Relaxed structures from a DFT study of HNMe2 adsorbed on AlN(0001), with NH2 on three in four of the top Al atoms and NH3 on the rest

They can include metastable forms and reference structures, such as a clean host or a free molecule. Learned potentials proposed many of the starting structures, and made any amorphous part.

A slab (Al48C2H43N61), relaxed in r2SCAN+rVV10 with the first 57 atoms held:
154
Lattice="10.7517 0 0 -5.3759 9.3113 0 0 0 33" pbc="T T F"
H 1.787 0.009 5
H -0.886 1.552 5
H 1.786 3.095 5
H 7.163 3.113 5
H 4.49 4.656 5
H 1.787 6.216 5
H 7.163 6.199 5
H -0.885 7.759 5
H 1.787 9.303 5
N 7.169 0.002 6.022
N 4.48 1.552 6.023
N 9.854 1.552 6.022
N 1.793 3.106 6.022
N 7.169 3.103 6.022
N -0.896 4.656 6.023
N 4.478 4.656 6.022
N -3.583 6.209 6.023
N 1.793 6.206 6.022
N -0.897 7.76 6.023
N 4.48 7.759 6.023
N -3.583 9.31 6.023
Al 3.621 0.063 6.587
Al 0.896 1.552 6.617
Al 6.199 1.552 6.587
Al 3.62 3.041 6.587
Al -1.755 3.167 6.587
Al 0.823 4.656 6.587
Al 6.272 4.656 6.617
Al -1.755 6.144 6.587
Al 3.62 6.271 6.587
Al 0.896 7.76 6.617
Al 6.199 7.759 6.587
Al 3.621 9.248 6.587
N 3.584 0 8.482
N 8.96 0 8.482
N 0.896 1.552 8.482
N 6.272 1.552 8.482
N -1.792 3.104 8.482
N 3.584 3.104 8.482
N 0.896 4.656 8.482
N 6.272 4.656 8.482
N -1.792 6.207 8.482
N 3.584 6.207 8.482
N -4.48 7.759 8.482
N 0.896 7.759 8.482
Al 1.792 0 9.07
Al 7.168 0 9.07
Al -0.896 1.552 9.07
Al 4.48 1.552 9.07
Al 1.792 3.104 9.07
Al 7.168 3.104 9.07
Al -0.896 4.656 9.07
Al 4.48 4.656 9.07
Al -3.584 6.207 9.07
Al 1.792 6.207 9.07
Al -0.896 7.759 9.07
Al 4.48 7.759 9.07
N 1.79 0.006 10.946
N 1.786 3.102 10.949
N 4.485 4.652 10.949
N 1.793 6.213 10.949
N 7.164 6.203 10.946
N -0.89 7.758 10.946
N -0.893 1.549 10.953
N 4.481 1.554 10.958
N 7.169 3.108 10.953
N -0.895 4.654 10.958
N 4.478 7.759 10.958
N 1.788 9.31 10.953
Al 8.954 0.002 11.569
Al 0.895 1.553 11.582
Al 6.277 1.556 11.569
Al 3.576 3.108 11.562
Al 8.961 3.097 11.568
Al 0.904 4.661 11.562
Al 6.272 4.654 11.583
Al -1.796 6.212 11.554
Al 3.585 6.198 11.563
Al -4.474 7.761 11.554
Al 0.898 7.76 11.583
Al -1.794 9.305 11.554
N 3.564 3.103 13.443
N 0.905 4.673 13.443
N -1.799 6.213 13.43
N 3.595 6.191 13.444
N -4.471 7.763 13.43
N -1.793 9.302 13.43
N 0.894 1.552 13.461
N 6.272 1.565 13.455
N -1.781 3.097 13.455
N 6.272 4.654 13.462
N 0.897 7.76 13.462
N 3.572 9.305 13.456
Al 4.468 1.549 13.969
Al -0.893 4.667 13.969
Al 4.488 7.751 13.97
Al 1.797 0.001 14.065
Al 7.152 0.005 14.089
Al 9.859 1.536 14.089
Al 1.771 3.113 14.08
Al 7.18 3.114 14.089
Al 4.483 4.633 14.081
Al 1.811 6.221 14.082
Al 7.164 6.211 14.065
Al -0.897 7.754 14.066
N 1.84 0.067 15.931
N 7 0.065 15.935
N 9.882 1.373 15.936
N 4.395 1.525 15.904
N 1.58 3.104 15.921
N 7.307 3.216 15.936
N 4.577 4.47 15.924
N -0.877 4.741 15.903
N 7.083 6.216 15.93
N 1.901 6.386 15.925
N -0.862 7.683 15.931
N 4.543 7.697 15.905
H 0.954 0.481 16.225
H 3.506 1.072 16.188
H 4.453 2.505 16.221
H -0.057 4.199 16.218
H -1.747 4.325 16.249
H 7.161 5.242 16.226
H -0.823 5.737 16.189
H 5.381 7.154 16.188
H 3.664 7.257 16.22
H -0.06 8.242 16.226
H 5.19 0.98 16.25
H 1.768 2.204 16.347
H 4.617 8.658 16.252
H 7.165 0.942 16.406
H 9.039 1.079 16.406
H 7.981 2.634 16.409
H 5.251 5.087 16.365
H -2.88 6.664 16.382
H 1.027 6.672 16.353
H -1.646 8.139 16.382
H -3.54 8.47 16.38
H -0.384 2.074 16.48
H 6.456 3.287 16.479
H 2.027 3.792 16.513
H 3.747 4.508 16.499
H 2.266 5.645 16.509
H 1.988 8.606 16.481
N 2.623 4.596 18.55
H 2.823 2.52 18.61
H 0.686 3.833 18.612
H 4.344 3.414 18.696
H 0.785 5.596 18.66
H 3.131 5.422 18.844
C 3.306 3.404 19.034
C 1.247 4.676 19.022
H 3.289 3.306 20.13
H 1.16 4.642 20.118

A slab (Al48C2H43N61), relaxed in r2SCAN+rVV10 with the first 57 atoms held:
154
Lattice="10.7517 0 0 -5.3759 9.3113 0 0 0 33" pbc="T T F"
H 1.787 0.009 5
H -0.886 1.552 5
H 1.786 3.095 5
H 7.163 3.113 5
H 4.49 4.656 5
H 1.787 6.216 5
H 7.163 6.199 5
H -0.885 7.759 5
H 1.787 9.303 5
N 7.169 0.002 6.022
N 4.48 1.552 6.023
N 9.854 1.552 6.022
N 1.793 3.106 6.022
N 7.169 3.103 6.022
N -0.896 4.656 6.023
N 4.478 4.656 6.022
N -3.583 6.209 6.023
N 1.793 6.206 6.022
N -0.897 7.76 6.023
N 4.48 7.759 6.023
N -3.583 9.31 6.023
Al 3.621 0.063 6.587
Al 0.896 1.552 6.617
Al 6.199 1.552 6.587
Al 3.62 3.041 6.587
Al -1.755 3.167 6.587
Al 0.823 4.656 6.587
Al 6.272 4.656 6.617
Al -1.755 6.144 6.587
Al 3.62 6.271 6.587
Al 0.896 7.76 6.617
Al 6.199 7.759 6.587
Al 3.621 9.248 6.587
N 3.584 0 8.482
N 8.96 0 8.482
N 0.896 1.552 8.482
N 6.272 1.552 8.482
N -1.792 3.104 8.482
N 3.584 3.104 8.482
N 0.896 4.656 8.482
N 6.272 4.656 8.482
N -1.792 6.207 8.482
N 3.584 6.207 8.482
N -4.48 7.759 8.482
N 0.896 7.759 8.482
Al 1.792 0 9.07
Al 7.168 0 9.07
Al -0.896 1.552 9.07
Al 4.48 1.552 9.07
Al 1.792 3.104 9.07
Al 7.168 3.104 9.07
Al -0.896 4.656 9.07
Al 4.48 4.656 9.07
Al -3.584 6.207 9.07
Al 1.792 6.207 9.07
Al -0.896 7.759 9.07
Al 4.48 7.759 9.07
N 1.79 0.007 10.946
N 7.162 6.203 10.946
N -0.89 7.757 10.945
N -0.892 1.548 10.951
N 4.48 1.554 10.958
N 1.787 3.103 10.95
N 7.168 3.108 10.951
N -0.895 4.654 10.957
N 4.483 4.652 10.952
N 1.794 6.213 10.951
N 4.478 7.759 10.958
N 1.788 9.31 10.952
Al 8.954 0.003 11.568
Al 0.896 1.554 11.584
Al 6.278 1.556 11.566
Al 3.575 3.107 11.567
Al 8.96 3.095 11.564
Al 0.904 4.661 11.566
Al 6.271 4.654 11.582
Al -1.799 6.211 11.551
Al 3.585 6.199 11.569
Al -4.474 7.763 11.554
Al 0.897 7.759 11.582
Al -1.793 9.305 11.552
N -1.784 3.093 13.447
N 0.902 4.674 13.45
N -1.805 6.211 13.426
N -4.471 7.768 13.429
N -1.79 9.299 13.427
N 0.897 1.556 13.463
N 6.275 1.563 13.451
N 3.564 3.1 13.452
N 6.271 4.654 13.461
N 3.597 6.194 13.454
N 0.895 7.759 13.46
N 3.572 9.308 13.453
Al 4.474 1.545 13.967
Al -0.899 4.661 13.96
Al 4.488 7.758 13.972
Al 1.8 0.005 14.064
Al 7.154 0.005 14.089
Al 9.859 1.538 14.088
Al 1.769 3.114 14.093
Al 7.179 3.112 14.087
Al 4.486 4.631 14.086
Al 1.806 6.225 14.087
Al 7.159 6.213 14.063
Al -0.899 7.748 14.058
N 7.003 0.026 15.935
N 1.879 0.094 15.926
N 9.892 1.386 15.932
N 4.432 1.472 15.899
N 1.592 3.164 15.933
N 7.301 3.215 15.932
N 4.538 4.435 15.929
N -0.962 4.745 15.884
N 7.042 6.236 15.926
N 1.97 6.344 15.927
N -0.882 7.659 15.928
N 4.585 7.755 15.905
H 1.038 0.574 16.242
H 5.221 0.889 16.206
H 3.529 1.036 16.181
H -1.863 4.341 16.177
H -0.915 5.743 16.161
H 5.419 7.192 16.177
H -0.028 8.134 16.222
H 4.703 8.73 16.209
H 4.531 2.425 16.262
H -0.192 4.216 16.298
H 7.065 5.271 16.251
H 2.684 5.733 16.303
H 3.716 7.37 16.284
H -1.625 8.211 16.342
H 9.064 1.099 16.432
H 7.946 2.608 16.416
H 1.749 4.03 16.431
H 3.679 4.171 16.393
H -2.917 6.669 16.387
H -3.543 8.508 16.395
H 1.947 8.509 16.424
H 7.204 0.857 16.47
H -0.351 2.084 16.46
H 1.881 2.392 16.517
H 6.441 3.309 16.458
H 5.045 5.086 16.512
H 1.181 6.297 16.561
H -0.43 6.768 17.962
N 0.017 6.128 18.615
H -1.718 4.963 18.696
H 1.64 7.423 18.841
C -1.003 5.429 19.377
C 0.938 6.863 19.463
H -0.539 4.638 19.972
H -1.562 6.081 20.068
H 1.515 6.162 20.072
H 0.442 7.569 20.149

A slab (Al48C2H43N61), relaxed in r2SCAN+rVV10 with the first 57 atoms held:
154
Lattice="10.7517 0 0 -5.3759 9.3113 0 0 0 33" pbc="T T F"
H 1.787 0.009 5
H -0.886 1.552 5
H 1.786 3.095 5
H 7.163 3.113 5
H 4.49 4.656 5
H 1.787 6.216 5
H 7.163 6.199 5
H -0.885 7.759 5
H 1.787 9.303 5
N 7.169 0.002 6.022
N 4.48 1.552 6.023
N 9.854 1.552 6.022
N 1.793 3.106 6.022
N 7.169 3.103 6.022
N -0.896 4.656 6.023
N 4.478 4.656 6.022
N -3.583 6.209 6.023
N 1.793 6.206 6.022
N -0.897 7.76 6.023
N 4.48 7.759 6.023
N -3.583 9.31 6.023
Al 3.621 0.063 6.587
Al 0.896 1.552 6.617
Al 6.199 1.552 6.587
Al 3.62 3.041 6.587
Al -1.755 3.167 6.587
Al 0.823 4.656 6.587
Al 6.272 4.656 6.617
Al -1.755 6.144 6.587
Al 3.62 6.271 6.587
Al 0.896 7.76 6.617
Al 6.199 7.759 6.587
Al 3.621 9.248 6.587
N 3.584 0 8.482
N 8.96 0 8.482
N 0.896 1.552 8.482
N 6.272 1.552 8.482
N -1.792 3.104 8.482
N 3.584 3.104 8.482
N 0.896 4.656 8.482
N 6.272 4.656 8.482
N -1.792 6.207 8.482
N 3.584 6.207 8.482
N -4.48 7.759 8.482
N 0.896 7.759 8.482
Al 1.792 0 9.07
Al 7.168 0 9.07
Al -0.896 1.552 9.07
Al 4.48 1.552 9.07
Al 1.792 3.104 9.07
Al 7.168 3.104 9.07
Al -0.896 4.656 9.07
Al 4.48 4.656 9.07
Al -3.584 6.207 9.07
Al 1.792 6.207 9.07
Al -0.896 7.759 9.07
Al 4.48 7.759 9.07
N 1.791 0.007 10.946
N 7.162 6.203 10.946
N -0.889 7.757 10.946
N -0.892 1.548 10.951
N 4.48 1.554 10.958
N 1.787 3.102 10.951
N 7.168 3.108 10.951
N -0.895 4.654 10.958
N 4.483 4.651 10.951
N 1.794 6.213 10.951
N 4.478 7.759 10.958
N 1.788 9.31 10.952
Al 8.954 0.003 11.568
Al 0.895 1.554 11.583
Al 6.277 1.556 11.568
Al 3.576 3.107 11.567
Al 8.959 3.095 11.565
Al 0.904 4.661 11.564
Al 6.271 4.654 11.583
Al -1.798 6.212 11.552
Al 3.586 6.199 11.566
Al -4.473 7.762 11.553
Al 0.898 7.76 11.581
Al -1.793 9.305 11.554
N -1.784 3.094 13.448
N 0.903 4.675 13.448
N -1.804 6.212 13.426
N -4.47 7.767 13.428
N -1.789 9.299 13.43
N 0.896 1.554 13.462
N 6.274 1.563 13.452
N 3.564 3.099 13.452
N 6.27 4.654 13.462
N 3.598 6.193 13.451
N 0.897 7.759 13.46
N 3.572 9.307 13.452
Al 4.474 1.545 13.972
Al -0.899 4.663 13.959
Al 4.489 7.758 13.971
Al 1.8 0.004 14.065
Al 7.155 0.005 14.09
Al 9.858 1.538 14.09
Al 1.768 3.111 14.086
Al 7.179 3.112 14.09
Al 4.485 4.632 14.086
Al 1.81 6.224 14.081
Al 7.16 6.213 14.064
Al -0.897 7.748 14.061
N 1.872 0.102 15.925
N 7.002 0.054 15.933
N 9.883 1.385 15.934
N 4.417 1.48 15.903
N 1.578 3.167 15.927
N 7.296 3.218 15.934
N 4.532 4.447 15.929
N -0.945 4.739 15.886
N 7.044 6.236 15.925
N 1.944 6.366 15.923
N -0.859 7.657 15.93
N 4.582 7.75 15.902
H 1.025 0.573 16.239
H 5.202 0.901 16.226
H 3.513 1.042 16.18
H -1.846 4.345 16.192
H -0.881 5.735 16.167
H 5.418 7.189 16.176
H -0.03 8.176 16.223
H 4.691 8.723 16.215
H 4.511 2.434 16.265
H -0.171 4.182 16.259
H 7.071 5.272 16.254
H 3.713 7.355 16.271
H 7.162 0.919 16.426
H 9.048 1.093 16.419
H 7.952 2.635 16.432
H 1.775 4.033 16.408
H 3.675 4.198 16.401
H 2.575 5.743 16.405
H -2.925 6.675 16.395
H -1.623 8.163 16.368
H -3.531 8.523 16.409
H -0.367 2.076 16.476
H 1.873 2.395 16.51
H 6.442 3.325 16.466
H 5.05 5.097 16.506
H 1.118 6.493 16.492
H 1.973 8.582 16.471
H -0.709 6.745 18.039
H 0.365 4.536 18.544
H -2.113 4.745 18.591
H 1.336 5.986 18.911
H -2.814 6.337 18.962
N -0.723 6.34 18.972
C 0.412 5.458 19.154
C -1.987 5.664 19.193
H 0.472 5.147 20.2
H -2.07 5.378 20.244
